Relaxed structures from a DFT study of the gas-phase addition CrO2Cl2 + NH3 → CrO(NH2)(OH)Cl2

They can include metastable forms and fragments. Learned potentials proposed many of the starting structures.

A free molecule (2 Cl, 1 Cr, 3 H, 1 N and 2 O atoms, singlet), relaxed in ωB97X-D3(BJ):
9
pbc="F F F"
Cr -0.297 0.356 0.072
Cl 1.563 -0.564 1.098
Cl -2.378 -0.016 -0.47
N 0.433 -0.548 -1.272
H 0.802 -0.02 -2.056
H 0.857 -1.464 -1.188
O -0.774 0.46 1.764
H -0.188 0.017 2.397
O -0.018 1.779 -0.345
